Relaxed surfaces of ReN2H (R3m)

Miller indices refer to the conventional cell with roughly a = 2.9 Å, c = 16.0 Å. A slab's termination, or an adsorbate's site, needn't be the most stable one. Unless it was free, the lattice is the bulk crystal's, which may come from another functional.

A (0001) slab (3 H, 6 N and 3 Re atoms), relaxed in r2SCAN+rVV10 with the first 4 atoms held:
12
Lattice="2.8184 0 0 -1.4092 2.4408 0 0 0 28.1736" pbc="T T F"
N 0 0 12.351
Re 0 1.627 13.576
N 0 0 14.797
H 0 0 15.823
N 1.409 0.814 7.24
Re 0 0 8.417
N 1.409 0.814 9.651
H 1.409 0.814 10.675
N 0 1.627 17.504
Re 1.409 0.814 18.71
N 0 1.627 19.934
H 0 1.627 20.95

A (11-20) slab (8 H, 16 N and 8 Re atoms), relaxed in r2SCAN+rVV10:
32
Lattice="4.8817 0 0 1.6272 5.091 0 0 0 24.3845" pbc="T T F"
N 3.305 1.29 7.239
N 4.984 3.942 7.226
Re 6.347 5.046 7.373
H 3.467 2.248 7.561
Re 2.389 0.055 8.607
N 0.795 1.266 8.672
N 2.45 3.932 8.674
H 0.764 2.286 8.76
N 3.241 1.242 10.047
Re 0.008 0.022 10.094
H 3.263 2.267 10.082
N 4.876 3.921 10.05
Re 2.442 0.029 11.475
N 0.818 1.251 11.499
H 0.811 2.277 11.495
N 2.44 3.903 11.501
Re 4.883 0.029 12.91
N 3.258 1.251 12.885
H 3.252 2.277 12.89
N 4.88 3.903 12.884
Re 2.449 0.022 14.29
N 0.801 1.242 14.338
H 0.823 2.267 14.302
N 2.435 3.921 14.334
H 3.205 2.286 15.625
N 3.236 1.266 15.712
N 4.891 3.932 15.711
Re 4.83 0.055 15.778
H 1.026 2.248 16.824
Re 3.906 5.046 17.011
N 0.865 1.29 17.146
N 2.543 3.942 17.159

A (01-18) slab (7 H, 14 N and 7 Re atoms), relaxed in r2SCAN+rVV10 with the first 9 atoms held:
28
Lattice="2.8184 0 0 0 8.2634 0 0 0 24.811" pbc="T T F"
N 1.409 5.826 10.728
H 1.409 6.458 11.536
N 1.409 0.474 11.809
Re 1.409 2.51 11.771
N 0 3.903 12.232
H 0 4.535 13.04
Re 0 0.588 13.275
N 0 6.814 13.313
N 1.409 1.98 13.735
H 1.409 0.865 5.126
N 1.409 0.498 6.075
N 0 6.358 7.271
Re 0 8.261 7.314
N 1.409 4.351 8.802
Re 1.409 6.39 8.791
N 0 7.8 9.264
H 0 0.135 10.095
Re 0 4.426 10.246
N 0 2.403 10.316
H 1.409 2.652 14.507
N 1.409 4.825 14.679
Re 1.409 6.914 14.772
N 0 0.043 15.266
H 0 0.738 16.016
Re 0 4.74 16.105
N 0 3.182 16.759
N 1.409 6.102 16.761
H 1.409 6.65 17.612

A (10-17) slab (14 H, 28 N and 14 Re atoms), relaxed in r2SCAN+rVV10 with the first 22 atoms held:
56
Lattice="2.8184 0 0 0 15.278 0 0 0 25.9068" pbc="T T F"
Re 1.409 1.836 11.104
Re 0 9.474 11.104
N 1.409 3.862 11.278
N 0 11.501 11.278
N 0 0.413 11.475
N 1.409 8.052 11.475
H 0 6.366 12.14
H 1.409 14.005 12.14
Re 0 3.655 12.731
Re 1.409 11.294 12.731
N 0 5.682 12.905
N 1.409 13.321 12.905
N 1.409 2.232 13.102
N 0 9.871 13.102
H 0 0.547 13.767
H 1.409 8.186 13.767
Re 1.409 5.475 14.357
Re 0 13.114 14.357
N 1.409 7.502 14.532
N 0 15.141 14.532
N 0 4.052 14.728
N 1.409 11.691 14.728
H 1.409 0.783 7.232
N 1.409 4.541 7.804
N 0 12.127 7.906
N 1.409 0.109 7.989
Re 0 5.739 8.032
N 0 7.702 8.006
Re 1.409 13.327 7.96
H 0 2.767 8.909
H 1.409 10.305 8.852
Re 0 0.014 9.473
Re 1.409 7.602 9.49
N 0 2.045 9.634
N 1.409 9.645 9.63
N 0 6.134 9.928
N 1.409 13.849 9.87
H 1.409 4.606 10.574
H 0 12.232 10.564
H 0 10.047 15.319
H 1.409 2.377 15.385
Re 0 7.361 16.012
Re 1.409 14.93 15.993
N 0 9.421 16.129
N 1.409 1.728 16.175
N 0 13.526 16.328
N 1.409 5.919 16.358
H 1.409 5.244 17.118
Re 0 1.527 17.626
Re 1.409 9.246 17.58
N 1.409 0.156 17.972
N 0 7.827 17.966
N 1.409 10.516 18.741
N 0 2.804 18.804
H 1.409 11.37 19.279
H 0 3.519 19.515
